Relaxed structures: amorphous As27Ge18Te55

A learned potential made each cell by melting and quenching, and set its density. DFT then relaxed only the atoms.

A cell of the glass (As22Ge15Te45), relaxed in r2SCAN-D3:
82
Lattice="13.9433 0 0 0 13.9433 0 0 0 13.9433" pbc="T T T"
Ge 13.848 4.537 0.205
Te 2.486 4.425 0.458
Ge 7.942 10.383 0.739
As 13.322 8.886 0.823
As 2.254 11.78 0.796
As 7.785 12.854 0.857
As 5.309 13.034 0.984
Te 12.885 2.273 1.122
Te 5.491 9.487 1.167
Te 13.212 6.473 1.962
Te 10.298 5.578 2.137
Te 1.569 9.637 2.115
Te 11.918 12.904 2.244
Te 6.006 6.511 2.377
As 9.602 9.407 2.416
Te 7.615 4.316 2.63
Ge 11.482 3.394 3.025
Te 5.288 1.666 3.497
Ge 10.031 11.63 3.505
Te 7.661 12.787 3.524
As 2.052 2.355 3.711
As 3.185 0.17 3.978
Te 9.762 1.749 4.034
As 4.014 3.883 4.118
Te 8.12 8.57 4.451
Te 4.291 10.257 4.706
Te 12.997 4.218 5.029
As 13.145 10.469 5.007
Ge 8.369 3.737 5.144
Te 1.656 6.98 5.143
Te 12.088 8.028 5.492
Te 13.449 0.194 5.558
As 0.823 2.463 5.814
As 11.011 11.617 5.77
Te 5.464 6.567 6.117
Ge 9.879 9.481 6.234
Te 9.702 5.612 6.437
Ge 2.638 9.075 6.386
Te 3.531 0.027 6.629
As 4.605 4.149 6.597
Ge 5.078 11.646 6.769
Te 7.571 12.346 6.797
Te 6.76 2.678 6.926
As 0.554 10.428 7.12
Ge 1.174 12.814 7.108
As 0.772 5.896 7.354
Te 11.097 3.682 7.795
Te 12.715 7.513 8.167
Ge 4.201 7.982 8.18
Te 9.728 9.06 8.805
As 7.15 9.583 8.953
Te 4.111 10.732 8.981
Te 2.387 6.499 9.32
Te 5.875 0.323 9.436
Ge 0.622 13.647 9.391
As 6.223 7.364 9.55
Te 8.481 13.295 9.556
Te 0.289 2.221 9.772
Te 9.643 4.447 10.081
Te 12.322 12.423 10.062
Te 3.154 2.91 10.176
Te 5.876 4.064 10.859
Te 1.255 9.641 11.067
Te 2.596 13.183 11.154
As 6.885 10.477 11.283
Ge 6.438 1.642 11.574
Te 12.069 7.041 11.686
As 13.174 4.69 11.765
As 5.849 8.23 11.857
Te 8.773 0.795 12.122
Te 11.008 3.172 12.059
Ge 2.211 1.749 12.398
As 8.952 9.791 12.44
As 12.935 13.187 12.468
Ge 0.973 11.683 12.625
Te 8.131 7.233 12.714
Ge 0.399 7.873 12.756
Te 2.839 6.787 12.99
Te 5.802 5.228 13.502
As 4.401 11.272 13.48
Te 4.836 1.387 13.66
Te 11.132 11.743 13.697

A cell of the glass (As22Ge14Te44), relaxed in r2SCAN-D3:
80
Lattice="13.8309 0 0 0 13.8309 0 0 0 13.8309" pbc="T T T"
As 6.677 0.851 0.172
As 10.686 8.199 0.162
As 4.555 13.352 0.395
Te 12.496 6.334 0.477
Te 13.737 3.256 0.56
Ge 0.878 0.83 0.825
Te 9.917 12.096 0.756
Te 5.699 5.281 1.522
As 10.694 0.585 1.701
Te 3.223 1.188 1.929
As 7.176 7.416 1.878
Te 9.415 4.125 2.026
Te 2.001 7.616 2.213
Te 5.296 11.586 2.207
Ge 13.016 13.828 2.513
Te 12.698 11.202 2.696
Ge 12.352 6.175 3.1
Te 7.42 1.24 3.222
Te 1.727 3.97 3.358
Ge 8.714 6.23 3.409
As 11.526 3.804 3.467
Te 10.607 8.032 3.644
As 4.071 8.269 3.614
As 9.783 0.457 4.042
Ge 5.972 13.131 4.196
As 0.674 6.629 4.253
Te 9.434 11.681 4.324
Te 2.255 11.777 4.579
Te 4.945 6.092 4.906
Ge 13.686 10.86 5.083
Te 13.717 0.729 5.16
Ge 2.704 9.342 5.346
Ge 0.581 3.271 5.515
As 7.213 11.551 5.598
Te 4.352 0.576 5.847
Ge 10.641 4.141 5.755
Te 8.356 5.413 5.889
As 0.409 8.598 5.859
Te 12.851 5.273 6.607
Te 6.711 1.576 6.884
Te 12.302 11.962 7.087
Te 10.415 2.012 7.295
Te 2.674 3.441 7.385
Ge 4.595 6.931 7.411
Te 4.334 9.52 7.397
As 10.646 8.242 7.707
Te 7.594 12.937 7.792
Te 8.283 9.401 8.004
Te 2.214 6.063 8.193
As 2.417 12.215 8.28
Te 0.549 0.282 8.563
Ge 12.136 9.938 8.713
As 0.481 8.874 9.184
Te 9.098 3.179 9.41
Te 6.045 5.991 9.404
As 1.911 2.271 9.748
As 10.371 6.765 9.706
Ge 8.045 7.654 9.911
Te 4.05 13.566 9.916
Te 13.6 3.76 9.993
As 1.523 10.905 10.186
As 3.561 9.546 10.591
Te 5.466 11.33 10.632
Te 11.12 10.773 10.965
Te 8.791 0.138 11.11
Te 6.37 1.708 11.381
As 13.747 7.846 11.399
Ge 11.278 8.22 11.532
Te 11.996 0.219 11.938
Te 10.25 4.086 11.906
Ge 12.482 2.764 12.129
Te 0.977 13.797 12.149
Te 7.513 8.774 12.247
Te 3.927 3.469 12.367
Te 2.85 6.272 12.45
As 5.34 5.598 12.715
Te 0.299 9.848 13.05
As 7.799 12.61 13.147
Te 3.013 9.26 13.232
As 8.611 6.832 13.7

A cell of the glass (As22Ge15Te45), relaxed in r2SCAN-D3:
82
Lattice="13.9433 0 0 0 13.9433 0 0 0 13.9433" pbc="T T T"
Te 4.346 8.263 0.117
As 12.324 8.143 0.196
As 12.058 0.607 0.327
Te 9.456 0.463 0.53
Te 3.241 12.366 0.563
Te 12.456 3.196 0.653
As 11.372 10.438 0.796
As 3.747 2.687 1.246
Te 0.688 8.23 1.413
Ge 8.744 7.696 1.665
Ge 6.879 11.315 1.721
Te 8.724 3.396 1.857
Te 2.107 4.661 1.886
Te 11.164 6.566 1.919
Te 13.441 11.383 2.11
Te 1.087 0.618 2.254
As 5.347 9.387 2.323
Te 6.034 13.795 2.281
As 3.204 10.559 2.616
As 12.547 13.839 2.656
Te 5.196 5.771 3.044
Te 9.088 11.324 3.144
Ge 5.405 3.07 3.17
Te 7.975 5.675 3.389
Ge 1.198 2.871 3.61
As 0.09 7.425 3.879
Ge 7.95 13.494 4.056
Te 9.661 1.403 4.566
As 3.831 11.962 4.581
Te 12.262 9.134 4.781
Te 3.38 2.309 4.987
Te 2.394 8.242 4.974
Te 13.135 3.668 5.081
Te 5.796 10.405 5.381
Te 8.714 8.22 5.692
Te 1.992 10.752 6.062
Ge 7.159 12.491 6.138
Te 0.712 0.103 6.216
As 11.121 7.179 6.174
As 12.614 12.395 6.379
As 10.631 13.931 6.937
Te 5.822 4.651 6.973
Te 9.437 11.564 6.985
As 13.168 1.997 7.126
Ge 3.363 3.873 7.25
Te 9.635 3.978 7.571
Te 1.59 5.896 7.575
Te 5.586 13.928 7.597
As 5.187 7.019 7.801
Ge 7.583 7.568 7.967
As 13.812 9.301 7.99
Te 11.71 7.863 8.637
Te 13.001 11.643 8.855
Ge 0.692 2.641 9.106
Te 3.249 2.189 9.304
As 13.855 4.913 9.362
Te 9.043 5.98 9.389
As 10.529 0.496 9.496
Te 7.832 9.611 9.456
Ge 9.175 2.542 9.72
Te 1.553 8.451 9.89
Ge 6.68 0.052 9.993
As 8.858 12.792 10.055
As 6.717 2.499 10.199
Te 4.87 6.556 10.337
Te 4.481 10.836 10.625
Te 13.602 1.403 11.151
Ge 6.175 8.699 11.416
Te 3.078 0.248 11.789
Te 10.498 3.391 11.82
Te 0.719 5.438 11.815
As 5.377 13.049 11.876
Te 0.771 9.857 12.15
Te 11.652 11.458 12.319
Ge 9.331 12.618 12.507
As 6.678 2.515 12.682
Ge 3.225 10.338 12.894
As 0.666 3.042 12.983
Te 4.611 4.054 13.092
Ge 8.432 4.177 13.241
Te 8.029 6.751 13.177
Te 7.718 10.696 13.261

A cell of the glass (As22Ge15Te45), relaxed in r2SCAN-D3:
82
Lattice="13.9433 0 0 0 13.9433 0 0 0 13.9433" pbc="T T T"
Te 4.134 0.504 0.004
Te 13.074 6.484 0.447
Te 3.015 7.179 0.564
Te 11.197 10.586 0.665
Te 7.441 7.406 0.894
Te 1.316 3.298 0.971
Te 7.216 10.231 1.174
As 5.306 5.837 1.303
Te 7.512 13.864 1.314
As 4.829 2.514 1.549
Ge 13.544 11.232 1.584
As 10.313 2.487 1.844
As 10.04 0 2.03
Ge 1.057 5.702 2.124
Te 3.286 11.21 2.056
Te 11.022 6.641 2.221
As 8.254 3.528 2.709
As 2.783 2.308 2.923
As 13.651 13.317 2.915
As 6.638 1.601 3.105
Te 0.337 9.258 3.188
Te 3.824 8.874 3.448
Ge 6.303 9.723 3.561
Ge 11.913 8.49 3.899
As 3.167 4.459 4.04
Te 2.114 12.845 3.961
Te 10.453 10.717 4.121
Te 7.498 7.474 4.234
Te 13.156 3.752 4.277
Ge 12.231 12.607 4.848
Te 6.278 11.981 4.86
Te 8.975 4.205 5.151
Te 10.396 0.488 5.436
As 5.01 3.662 5.43
Ge 1.396 4.006 5.695
Ge 11.219 2.978 5.867
Te 12.082 7.282 6.23
As 4.306 1.475 6.312
Te 1.727 1.61 6.7
Ge 4.821 10.483 6.677
Te 6.133 7.416 6.754
As 9.806 8.314 6.972
Te 13.546 12.061 7.026
Ge 4.486 5.326 7.177
Ge 8.358 11.292 7.254
Te 1.903 5.966 7.384
Te 2.264 9.456 7.453
Te 7.734 1.493 7.577
Te 3.105 12.091 8.018
As 12.887 0.327 8.223
Te 11.911 3.586 8.299
Ge 5.346 1.891 8.497
Te 10.681 10.291 8.538
Te 8.899 6.541 8.692
Te 6.51 10.038 8.698
Ge 8.243 13.241 8.916
Te 5.223 4.316 9.46
Ge 9.937 2.59 9.912
Te 0.703 9.591 9.881
Te 10.694 13.859 9.903
As 0.743 13.826 10.084
As 4.653 0.216 10.194
As 10.971 6.762 10.279
Te 4.265 7.574 10.719
Ge 2.447 11.407 10.811
Ge 10.504 9.087 10.895
Te 1.419 2.268 10.992
Te 6.988 13.649 11.23
As 3.945 2.013 11.773
As 13.157 12.871 11.799
Te 8.298 9.835 11.906
Te 4.393 9.943 12.01
Te 2.502 5.9 12.149
As 7.351 7.085 12.141
Te 11.721 2.972 12.187
Te 9.712 5.803 12.322
Te 12.58 9.478 12.369
Te 6.178 4.641 13.172
As 12.652 0.748 13.374
Te 1.168 11.953 13.411
As 9.462 2.266 13.451
As 10.318 13.856 13.469

A cell of the glass (As22Ge14Te44), relaxed in r2SCAN-D3:
80
Lattice="13.8309 0 0 0 13.8309 0 0 0 13.8309" pbc="T T T"
Te 12.42 13.523 0.062
Te 2.419 5.916 0.526
Te 10.097 8.059 0.491
As 11.511 11.088 0.543
Te 8.6 0.293 0.653
Ge 9.075 11.609 0.935
Ge 11.505 4.193 1.096
Te 5.359 3.271 1.219
Te 12.354 6.659 1.33
As 7.19 8.412 1.306
As 4.924 5.876 1.417
Te 1.751 1.833 1.589
Te 4.73 13.474 1.551
Te 9.038 3.976 1.896
Ge 0.247 13.489 2.028
Te 4.626 9.159 2.247
Te 1.958 11.51 2.234
Te 0.583 9.081 2.783
Ge 5.73 11.544 3.013
Te 12.483 3.028 3.198
Te 8.312 11.113 3.398
Te 7.364 6.854 4.042
Te 12.49 13.344 4.115
Te 3.155 5.647 4.222
Te 12.09 9.3 4.177
As 10.203 3.874 4.284
Ge 4.946 7.628 4.504
As 8.812 1.867 4.804
Te 6.523 3.136 4.86
Te 4.344 12.015 5.2
As 0.471 12.128 5.516
Te 0.785 1.872 5.884
As 8.594 8.375 5.9
Te 6.785 12.731 6.333
As 12.931 10.274 6.47
Ge 2.879 5.16 6.744
As 4.763 8.367 6.855
Te 1.366 9.015 6.912
Ge 7.076 4.572 7.016
Te 9.318 6.105 6.99
Te 10.2 13.093 7.082
Ge 9.249 1.744 7.263
Ge 5.022 6 7.529
Te 0.662 6.39 7.532
As 0.252 13.654 7.451
Ge 2.416 2.868 7.605
As 6.993 8.792 7.741
As 4.276 1.251 7.955
Te 11.22 3.332 7.985
Te 2.723 12.918 8.138
As 6.656 11.157 8.383
Te 10.319 9.263 8.523
Te 7.26 2.556 8.847
Ge 9.074 11.502 8.835
Te 0.991 3.117 9.788
Te 4.815 5.794 10.091
Ge 10.317 4.334 10.254
Te 8.215 5.979 10.321
Te 13.045 11.857 10.347
As 4.125 1.465 10.451
Te 2.328 7.04 10.493
Te 6.368 0.097 10.708
As 1.349 10.364 10.72
As 2.12 0.039 10.938
Te 9.399 12.62 11.145
Te 10.196 8.479 11.328
Te 12.332 5.49 11.429
As 2.72 3.427 11.782
Te 9.923 2.424 11.947
Ge 11.217 10.821 11.929
Te 2.94 11.857 12.287
Te 6.376 3.4 12.499
Te 0.329 8.879 12.651
As 1.278 1.759 12.806
As 12.296 3.201 12.777
As 2.836 8.032 12.876
As 7.989 5.428 12.966
Te 7.332 10.278 13.21
Ge 6.432 12.974 13.315
As 6.108 6.983 13.367

A cell of the glass (As22Ge15Te45), relaxed in r2SCAN-D3:
82
Lattice="13.9433 0 0 0 13.9433 0 0 0 13.9433" pbc="T T T"
Ge 5.924 7.984 0.018
As 2.912 10.754 0.005
As 12.476 9.582 0.111
Te 6.7 10.513 0.153
Te 7.952 6.371 0.305
Te 10.94 2.864 0.565
Te 13.824 5.113 0.764
Te 2.227 0.839 1.125
Ge 3.354 3.207 1.377
Te 8.416 13.579 1.365
Ge 10.829 12.529 1.541
As 4.107 7.478 1.638
Te 0.446 8.515 1.838
As 10.668 10.071 1.787
Te 5.898 3.298 2.01
Te 1.215 11.249 2.052
Te 5.231 12.794 2.682
As 11.5 2.383 3.094
Te 1.822 4.488 3.093
Ge 7.135 8.842 3.149
Te 10.334 6.522 3.22
Te 4.538 9.547 3.168
Te 12.086 13.774 3.44
Ge 5.958 1.212 3.591
As 9.283 2.941 4.168
Te 2.905 13.061 4.308
Te 12.777 6.096 4.438
As 8.187 0.752 4.637
Te 13.266 10.292 4.734
As 7.825 10.749 4.707
Te 6.614 6.646 4.827
Te 3.415 4.506 5.509
Ge 9.109 6.985 5.516
As 3.183 7.131 5.523
Te 4.171 1.339 5.55
As 12.829 8.102 6.135
Te 9.481 9.471 6.249
Te 5.71 11.062 6.232
Te 13.024 2.956 6.391
Ge 10.424 3.302 6.379
Ge 1.096 10.797 6.849
Te 6.949 1.334 6.914
As 5.187 7.612 7.032
Te 1.101 7.119 7.195
Te 1.247 13.501 7.164
Te 10.747 13.339 7.31
Te 9.914 5.589 7.555
Ge 12.972 0.727 7.787
As 7.21 11.802 8.229
Te 9.505 1.672 8.305
Te 5.244 5.325 8.392
Te 3.439 9.503 8.829
Te 13.194 10.381 8.801
Te 2.282 3.061 9.142
Te 5.135 12.913 9.354
Te 7.349 9.716 9.815
Ge 13.416 3.96 9.885
As 5.916 2.342 10.117
Ge 1.212 9.437 10.188
Te 12.46 1.405 10.295
As 6.801 6.222 10.344
As 2.179 0.878 10.468
As 6.84 0.196 11.002
Ge 4.977 10.318 10.971
Te 11.066 4.895 11.14
Te 0.731 6.96 11.092
As 12.067 7.322 11.055
Ge 4.094 1.836 11.671
Te 4.793 7.451 11.653
Te 7.06 4.012 11.797
Te 10.405 11.394 11.861
Te 1.235 11.341 11.972
Ge 0.627 3.978 12.433
As 9.289 7.839 12.538
Te 0.665 1.205 12.729
Te 3.333 4.168 12.782
Te 5.378 0.128 13.187
As 11.504 13.315 13.228
As 9.552 0.932 13.34
As 11.543 7.32 13.457
Ge 9.211 9.988 13.717
As 2.425 8.306 13.937
